Relaxed structures: amorphous Ti58Zn27Ta15 oxide

A learned potential made each cell by melting and quenching, and DFT then relaxed it at 0 K.

A cell of the glass, with its volume free (O67Ta6Ti21Zn10), relaxed in r2SCAN+rVV10:
104
Lattice="10.7862 0 0 0 10.7862 0 0 0 10.7862" pbc="T T T"
Zn 4.42 0.986 0.24
O 4.142 3.104 0.394
O 6.382 0.973 0.539
O 8.991 0.834 0.746
O 3.08 5.572 0.653
O 1.266 2.86 0.751
O 8.35 6.517 0.951
O 7.303 3.536 1.173
O 0.224 6.554 1.226
Ti 7.878 8.337 1.224
O 9.753 8.892 1.215
Zn 1.605 1.126 1.612
Ti 9.199 2.704 1.566
Ti 0.942 8.332 1.668
Ti 3.98 4.339 1.843
O 3.467 0.731 1.857
Zn 7.048 5.378 1.919
O 0.81 10.186 1.985
Ti 6.453 1.971 2.128
O 6.14 8.261 2.069
Ti 9.699 10.562 2.171
O 10.114 4.204 2.276
O 5.185 5.645 2.271
O 10.494 1.727 2.508
Zn 4.332 7.383 2.572
O 7.99 9.706 2.651
O 4.997 2.875 2.775
Ti 10.079 6.117 2.798
O 2.423 7.759 2.765
O 2.549 4.291 2.911
O 8.002 2.047 2.988
Ti 0.904 3.561 3.175
O 5.642 0.457 3.308
O 10.736 7.738 3.435
O 8.281 5.768 3.499
Ti 3.752 1.36 3.602
O 1.921 1.901 3.587
Ta 6.29 9.513 3.639
O 0.569 5.414 4.022
O 9.79 10.635 4.167
O 5.044 8.266 4.313
Ti 1.6 7.252 4.511
Zn 0.315 1.23 4.574
O 3.405 10.74 4.749
O 0.111 3.186 4.899
O 5.878 4.79 4.943
O 4.008 2.631 5.059
Ti 7.694 5.18 5.157
O 3.129 6.408 5.159
O 7.267 9.649 5.256
Zn 5.221 6.686 5.401
O 1.677 8.761 5.508
Ti 8.876 10.361 5.702
Ti 5.548 3.131 5.892
O 7.6 3.325 5.997
Ti 0.188 4.619 6.081
O 7.218 6.66 6.124
O 9.281 5.377 6.201
Ti 2.514 10.247 6.216
O 0.919 0.567 6.278
O 0.844 6.476 6.257
O 5.808 1.283 6.498
Zn 2.759 2.706 6.64
O 1.99 4.382 6.671
O 9.17 1.087 6.809
O 9.853 9.309 6.752
Ti 2.725 6.084 7.018
O 4.583 6.668 7.211
O 3.157 1.022 7.271
O 4.783 3.734 7.377
O 3.89 9.458 7.419
Ti 8.632 2.926 7.5
Zn 0.238 7.878 7.524
O 10.379 3.521 7.645
Ti 8.193 6.352 7.782
Ta 4.912 0.379 7.856
Ta 10.687 0.149 7.965
O 2.043 7.338 8.282
O 1.327 9.739 8.308
O 8.017 4.618 8.367
O 9.65 7.03 8.644
O 6.513 10.425 8.6
O 3.361 5.391 8.848
O 6.871 7.089 8.784
Ti 5.175 6.519 8.937
O 7.876 2.043 8.999
O 2.381 3.08 9.031
O 4.99 1.86 9.107
O 9.3 10.354 9.137
O 0.304 1.498 9.165
Ti 2.954 9.03 9.179
Ta 4.192 3.605 9.33
O 5.657 4.861 9.805
O 0.777 5.248 9.761
O 3.755 10.487 9.753
Ta 7.72 0.249 9.929
Ta 0.609 3.289 9.864
O 4.122 7.692 9.863
Zn 7.441 3.814 10.038
Ti 2.24 6.39 10.145
Zn 9.865 6.282 10.415
O 9.563 3.484 10.59
O 7.415 9.248 10.623
O 1.796 8.237 10.744

A cell of the glass, with its volume free (O67Ta6Ti21Zn10), relaxed in r2SCAN+rVV10:
104
Lattice="10.5845 0 0 0 10.5845 0 0 0 10.5845" pbc="T T T"
O 8.872 9.519 0.034
O 6.255 3.085 0.196
Ta 5.142 4.711 0.162
O 10.096 2.72 0.335
Ti 2.016 9.777 0.308
O 3.554 3.858 0.472
Zn 4.514 7.87 0.47
Ta 8.158 2.665 0.725
O 9.349 7.071 0.702
O 1.207 7.955 0.74
O 7.39 0.835 1.008
Zn 3.25 2.067 0.954
Ti 7.771 6.24 1.104
Ti 7.285 9.643 1.075
O 8.289 4.465 1.195
O 0.517 10.285 1.426
Ti 1.758 6.188 1.658
O 6.791 7.779 1.731
O 5.79 5.395 1.788
O 3.222 9.828 1.833
O 3.392 6.964 1.918
Ti 10.419 8.501 1.905
O 1.798 1.96 2.304
O 4.539 1.537 2.374
O 1.988 4.658 2.562
O 8.697 9.281 2.607
O 8.536 2.309 2.662
O 0.325 6.736 2.811
O 6.195 9.725 2.882
O 8.255 6.44 3.006
Ti 1.291 0.352 3.171
Zn 8.889 0.489 3.215
Zn 4.433 6.017 3.222
Ta 4.447 10.372 3.213
Ti 1.175 3.306 3.436
O 0.772 9.103 3.494
Ti 7.38 8.06 3.633
O 10.098 4.189 3.673
Zn 5.022 2.756 3.756
O 0.065 1.311 4.079
Ti 9.676 6.017 4.095
O 2.753 0.259 4.336
Ti 8.55 3.098 4.411
O 4.717 4.536 4.413
O 6.756 3.242 4.542
O 6.048 6.849 4.454
O 4.201 8.785 4.536
Zn 2.219 8.448 4.574
O 2.494 6.491 4.748
O 5.248 0.895 4.757
O 9.017 7.758 4.807
O 8.208 1.01 4.963
O 2.059 3.398 4.951
O 8.226 5.028 5.035
Ti 6.261 4.988 5.31
O 6.844 9.017 5.357
Ti 6.679 0.374 5.785
O 10.478 5.927 5.999
Zn 10.019 1.138 6.118
O 9.393 3.083 6.139
Ta 5.247 7.992 6.094
Zn 3.635 0.607 6.171
Ti 1.796 6.402 6.341
O 0.999 8.255 6.316
Ti 9.731 8.027 6.514
O 5.348 6.027 6.615
O 9.519 9.846 6.722
O 1.2 1.671 6.761
Ti 2.352 3.157 6.772
O 3.897 2.4 6.904
Ti 8.999 4.745 6.949
O 3.432 7.774 6.912
O 5.124 9.933 6.897
O 6.648 1.709 6.956
O 7.157 4.284 7.22
O 8.14 6.498 7.21
O 2.509 4.972 7.29
O 2.546 10.39 7.573
O 6.004 7.922 7.977
Ti 6.577 6.102 8.158
Ti 2.331 8.634 8.169
O 9.591 8.022 8.428
O 7.492 10.195 8.401
Ti 1.402 0.968 8.548
O 1.469 7 8.492
O 10.127 1.048 8.63
Ta 6.337 2.641 8.588
O 9.89 4.758 8.608
O 5.331 4.283 8.745
Ti 5.756 9.92 8.746
O 1.632 2.951 8.822
Ta 9.35 9.89 8.831
O 5.333 1.08 9.138
Zn 2.752 5.625 9.116
O 0.872 9.669 9.243
O 8.066 2.524 9.282
Zn 10.467 6.787 9.688
O 3.307 8.88 9.721
Ti 0.356 3.803 9.778
O 4.323 6.295 9.924
O 6.975 5.972 9.965
O 2.401 0.881 10.25
O 5.841 9.236 10.505
O 1.205 5.298 10.574

A cell of the glass, with its volume free (O64Ta4Ti22Zn10), relaxed in r2SCAN+rVV10:
100
Lattice="10.4709 0 0 0 10.4709 0 0 0 10.4709" pbc="T T T"
O 4.102 1.492 0.021
O 4.755 4.477 0.248
O 9.075 0.379 0.448
O 6.685 2.216 0.669
O 1.258 1.23 0.79
O 7.749 5.84 0.857
O 9.482 2.867 0.977
Ti 0.343 10.098 0.989
Ti 1.527 6.909 1.205
O 1.562 8.758 1.222
Ti 0.762 3.08 1.279
O 3.272 6.424 1.276
O 0.6 5.102 1.4
Zn 7.486 8.709 1.43
O 4.15 9.695 1.45
Ta 8.084 1.62 1.575
O 9.424 8.572 1.669
Ti 3.989 4.702 1.856
Zn 3.832 1.327 2.017
O 5.988 7.517 2.056
O 2.823 3.341 2.157
O 7.288 10.413 2.387
Zn 6.88 5.863 2.78
O 0.658 6.983 2.919
Ta 4.578 8.474 2.897
O 5.329 4.579 3.028
O 0.301 10.331 3.045
O 0.306 3.272 3.189
Ti 10.442 5.153 3.211
O 5.275 1.653 3.321
O 8.637 5.105 3.316
Ti 10.157 8.599 3.354
O 2.448 1.406 3.475
O 7.974 2.006 3.455
O 3.503 7.177 3.792
O 1.887 5.019 3.917
Ti 6.56 0.591 4.004
O 3.282 9.679 3.954
Ti 2.01 3.057 4.147
O 5.748 9.28 4.113
Zn 8.2 3.605 4.405
Zn 5.151 3.241 4.522
O 8.761 8.594 4.507
Ti 1.776 10.421 4.487
O 6.41 6.446 4.727
Ti 1.927 6.745 4.683
O 1.14 8.549 4.728
O 10.446 6.045 5.128
O 0.953 2.097 5.43
O 3.403 3.5 5.38
O 7.673 0.341 5.655
O 6.723 3.26 5.659
O 5.242 0.779 5.767
Zn 4.291 9.578 5.787
O 9.24 3.855 6.064
O 2.573 6.159 6.285
Ta 8.697 9.254 6.271
O 2.495 10.455 6.284
Ti 6.161 6.603 6.373
Ti 9.722 5.623 6.71
O 4.5 7.862 6.678
O 10.278 10.235 6.664
O 7.083 8.252 6.843
Ti 0.127 2.723 6.926
O 5.094 5.068 6.942
Ti 3.449 4.464 7.022
O 7.795 5.595 7.025
O 9.666 7.632 7.088
Ti 6.356 0.69 7.158
Ti 7.514 3.557 7.288
O 0.881 4.349 7.3
O 1.588 8.306 7.743
Ti 1.437 10.236 7.721
Ti 3.142 7.369 7.797
O 8.924 2.34 7.865
O 6.227 2.244 8.019
O 7.973 10.144 8.096
O 3.421 2.971 8.19
O 0.934 1.58 8.285
O 5.386 10.018 8.271
O 3.103 5.696 8.64
O 9.699 5.673 8.778
Ti 6.844 8.739 8.83
Ti 10.311 7.88 8.863
O 2.784 0.038 9.035
Zn 9.287 0.839 9.037
O 6.223 6.863 9.013
O 7.149 4.204 9.077
Zn 1.181 5.053 9.187
Ti 2.587 1.979 9.445
O 0.167 9.607 9.412
Ta 7.864 5.882 9.548
O 8.496 7.898 9.472
O 3.846 8.155 9.481
Zn 5.558 2.957 9.778
O 1.022 6.917 9.914
Zn 4.552 6.294 9.997
Ti 4.35 9.852 10.009
O 1.648 3.478 10.128
O 6.261 9.338 10.423

A cell of the glass, with its volume free (O64Ta6Ti20Zn9), relaxed in r2SCAN+rVV10:
99
Lattice="10.6426 0 0 0 10.6426 0 0 0 10.6426" pbc="T T T"
O 1.66 1.698 0.005
Ta 7 6.079 0.054
O 6.544 2.52 0.431
Ti 5.772 0.799 0.49
Ta 8.768 9.178 0.73
O 10.246 0.031 0.794
O 7.759 0.321 0.881
Ti 9.958 4.369 0.938
O 7.194 7.896 0.912
Ti 3.455 8.647 0.986
Ti 1.467 0.201 1.065
O 8.237 4.987 1.122
O 4.853 9.87 1.228
O 10.104 8.091 1.341
Ti 9.113 1.548 1.419
O 5.746 5.215 1.404
O 0.356 5.774 1.547
Zn 1.966 3.042 1.66
O 0.012 2.954 1.862
O 3.013 4.593 1.993
O 4.417 7.437 2.126
Zn 6.406 3.316 2.24
O 2.434 1.257 2.327
O 5.201 1.484 2.309
O 2.427 9.445 2.261
Ta 4.388 5.556 2.697
Ti 6.242 8.418 2.687
O 8.037 9.272 2.718
O 8.186 2.695 2.775
Ti 4.009 0.286 2.872
Ti 10.61 7.086 2.983
O 9.823 0.838 3.132
O 5.366 4.138 3.702
O 5.307 9.647 3.683
O 6.484 7.076 3.751
O 10.608 8.847 3.858
O 1.28 6.307 4.008
O 9.477 6.22 4.068
Ti 9.248 2.271 4.201
Ti 9.017 9.799 4.202
O 10.509 3.706 4.532
O 3.989 5.966 4.603
Zn 1.443 10.01 4.624
O 3.353 0.442 4.665
O 7.935 0.726 4.744
O 8.021 8.695 5.195
Ta 0.161 5.379 5.307
O 2.611 8.643 5.277
O 10.619 0.403 5.508
Zn 4.719 9.819 5.535
Ti 5.093 4.338 5.553
O 8.335 2.895 5.785
Ti 6.891 7.338 5.754
Zn 3.653 1.829 5.915
O 5.628 2.631 5.866
O 3.242 3.672 5.933
O 6.617 5.422 5.968
Ta 3.344 7.16 6.008
O 5.203 7.954 6.006
Ti 7.263 1.42 6.283
O 1.764 6.066 6.437
Zn 8.114 4.569 6.741
O 9.477 6.083 6.67
O 5.897 0.057 6.777
O 0.511 4.163 7.03
O 9.998 8.838 7.101
Ti 10.284 0.003 7.229
O 4.234 5.555 7.219
O 8.437 0.449 7.405
Ti 2.439 4.451 7.447
O 7.465 7.75 7.496
O 3.509 0.891 7.628
O 3.333 7.881 7.883
O 1.352 10.219 7.985
O 6.533 2.166 8.243
Ta 9.399 7.384 8.173
Zn 7.324 9.586 8.162
O 8.793 3.728 8.302
Ti 5.182 0.891 8.429
O 2.096 2.883 8.356
O 0.058 1.486 8.466
Ti 10.553 3.309 8.573
Ti 2.015 1.119 8.884
Ti 4.025 6.504 8.925
Zn 1.793 8.601 8.887
O 0.443 7.235 9.03
O 2.74 5.212 9.175
O 6.518 4.667 9.437
Ti 7.417 3.137 9.536
O 8.829 8.981 9.493
O 6.102 10.336 9.498
O 8.515 6.389 9.575
O 5.474 6.993 9.84
O 0.303 4.41 9.986
O 4.404 1.395 10.051
Zn 1.306 6.096 10.434
O 2.38 9.917 10.391
O 2.865 7.349 10.473
O 9.08 2.688 10.577

A cell of the glass, with its volume free (O67Ta6Ti21Zn10), relaxed in r2SCAN+rVV10:
104
Lattice="10.6053 0 0 0 10.6053 0 0 0 10.6053" pbc="T T T"
O 10.232 3.349 0.123
O 5.369 4.382 0.052
Zn 4.136 8.421 0.075
Ti 1.173 4.702 0.467
Ta 6.953 5.511 0.502
O 4.964 10.269 0.551
O 0.8 6.761 0.716
Ti 9.444 7.486 0.769
Ti 6.869 9.721 0.779
O 7.556 3.586 1.009
O 4.07 2.034 1.144
O 7.445 0.702 1.39
O 1.311 1.637 1.354
O 2.465 4.041 1.441
O 8.585 9.007 1.381
Ti 6.088 2.232 1.459
O 8.7 5.707 1.54
Ti 9.282 3.57 1.655
O 3.125 8.847 1.738
O 5.972 6.143 2.018
Ti 9.356 0.219 2.069
O 0.105 4.681 2.235
O 5.938 8.851 2.29
O 0.347 9.916 2.341
Ti 1.873 7.588 2.411
O 9.427 1.988 2.47
Ta 2.459 2.482 2.639
Ti 4.367 10.066 2.6
O 2.893 6.266 2.664
O 5.978 3.49 2.784
O 10.354 7.478 2.788
O 5.516 1.032 2.963
Zn 4.452 5.195 3.049
O 2.929 0.666 3.331
Ti 9.71 5.838 3.449
Ti 6.415 7.373 3.436
O 3.744 3.441 3.736
O 8.059 6.637 3.838
O 1.146 2.856 3.926
O 8.996 10.259 3.862
Ti 0.028 9.223 4.004
O 1.711 8.179 4.19
O 4.353 9.507 4.339
Ta 5.439 2.489 4.378
O 8.953 4.114 4.387
O 5.242 6.504 4.479
O 0.336 5.587 4.818
O 6.808 8.612 4.882
O 7.2 2.041 5.016
O 0.955 10.46 5.122
Ti 2.89 0.075 5.226
Ti 0.052 3.641 5.158
Zn 7.975 0.25 5.453
O 4.312 1.371 5.515
O 5.699 4.019 5.52
O 9.806 8.244 5.504
Zn 1.758 6.725 5.565
O 9.997 1.959 5.738
Zn 7.993 7.27 5.748
Ti 7.705 3.759 6.008
Ti 5.378 9.027 6.001
O 3.362 6.014 6.233
O 7.375 5.525 6.406
Ti 5.06 5.768 6.358
O 3.383 9.34 6.514
O 1.364 3.845 6.627
O 6.342 10.398 6.62
Ti 0.287 0.768 6.752
O 2.213 0.92 6.906
O 9.387 4.079 7.071
O 5.591 7.568 7.111
O 9.157 10.361 7.121
Zn 5.409 1.363 7.223
Ti 9.988 8.535 7.268
O 0.848 7.233 7.385
O 6.982 2.749 7.525
O 8.45 7.612 7.728
O 0.765 9.755 7.891
O 5.099 4.891 8.015
Zn 8.668 5.698 8.145
Ti 2.649 10.039 8.125
Ta 0.414 3.756 8.179
O 10.579 1.869 8.354
O 4.355 2.462 8.521
O 4.438 10.418 8.634
Zn 6.685 7.935 8.772
Ti 6.061 3.557 8.935
O 10.575 5.446 9.11
Zn 8.798 10.6 9.07
O 7.471 4.772 9.299
Ta 1.204 7.178 9.281
O 2.644 8.447 9.326
O 1.675 3.357 9.601
Zn 4.243 5.635 9.59
O 7.206 9.664 9.594
O 2.313 0.697 9.697
O 10.221 8.193 9.723
O 2.409 5.774 9.837
Ta 4.215 1.229 9.955
O 6.11 1.937 10.139
O 5.425 7.116 10.109
Ti 0.703 1.608 10.295
O 7.937 7.07 10.364
O 9.854 0.523 10.576

A cell of the glass, with its volume free (O62Ta4Ti21Zn10), relaxed in r2SCAN+rVV10:
97
Lattice="10.4794 0 0 0 10.4794 0 0 0 10.4794" pbc="T T T"
O 6.523 10.439 0.216
Zn 8.42 0.332 0.399
O 5.461 4.281 0.455
O 8.516 4.598 0.625
O 0.228 2.267 0.714
Ti 6.416 8.497 0.719
O 2.989 2.816 0.913
Zn 2.081 0.885 1.003
O 6.449 6.555 1.023
Ti 1.911 6.649 1.141
O 10.302 6.873 1.143
Zn 4.928 0.576 1.204
Zn 7.268 3.094 1.193
O 8.413 8.938 1.232
O 1.27 4.855 1.318
Ti 9.803 5.086 1.648
O 3.657 6.425 1.754
O 0.357 10.435 1.791
Ta 10.144 8.672 1.996
O 8.459 1.395 2.05
Ti 5.31 5.623 2.099
O 3.363 0.07 2.209
O 1.654 8.118 2.227
O 5.611 8.768 2.312
O 5.863 1.822 2.383
Ti 2.379 3.743 2.47
Zn 3.612 8.591 2.512
Ti 10.215 1.715 2.596
O 9.939 3.579 2.948
O 4.174 4.077 2.934
O 6.786 4.325 2.876
O 1.733 2.176 3.107
Zn 7.216 0.569 3.295
O 9.235 5.862 3.396
Ti 5.485 2.998 3.745
O 9.589 8.691 3.73
O 5.77 6.396 3.75
O 1.649 4.929 3.863
Zn 2.923 0.853 4.009
Ti 7.516 5.556 4.209
O 10.091 1.155 4.337
Ti 0.061 4.618 4.483
O 3.873 8.271 4.468
O 6.561 9.84 4.598
O 7.26 2.056 4.693
Ti 5.907 8.112 4.719
O 4.265 2.064 4.79
O 7.726 7.24 4.975
O 1.098 7.982 5.195
Ti 9.69 7.613 5.294
O 5.746 4.046 5.459
O 8.285 4.54 5.531
O 2.426 10.397 5.624
O 0.222 3.431 5.892
O 10.239 5.908 5.921
Ta 2.702 8.536 5.932
Ti 9.916 1.657 6.067
Ti 7.159 3.032 6.15
Zn 6.838 0.083 6.327
O 3.236 4.508 6.38
O 5.546 8.009 6.429
Ti 4.273 3.015 6.512
O 8.804 0.233 6.586
O 9.275 8.269 6.9
O 6.023 1.888 7.153
O 8.706 2.755 7.189
O 3.144 1.902 7.34
O 2.581 7.024 7.335
O 0.559 1.024 7.373
Ta 9.66 4.59 7.406
O 1.204 9.177 7.56
O 3.697 9.439 7.639
Ti 2.482 0.312 7.769
Ti 9.915 9.895 7.891
Ta 3.61 5.481 7.99
O 6.456 10.005 8.112
O 4.793 3.836 8.241
O 8.079 5.253 8.239
O 0.094 6.064 8.434
Ti 5.534 8.38 8.436
O 5.158 6.396 8.487
Zn 8.708 7.211 8.544
O 0.205 3.536 8.623
Ti 1.05 7.584 8.641
Ti 6.231 1.186 9.093
O 9.46 0.607 9.314
O 7.105 7.794 9.331
O 10.056 8.561 9.302
O 1.861 0.788 9.529
Ti 0.313 1.918 9.455
O 2.863 4.8 9.546
Zn 6.71 5.561 9.714
O 4.609 1.578 9.836
O 7.333 2.294 9.868
O 2.15 7.475 10.032
Ti 4.124 3.418 10.07
O 4.865 8.637 10.105
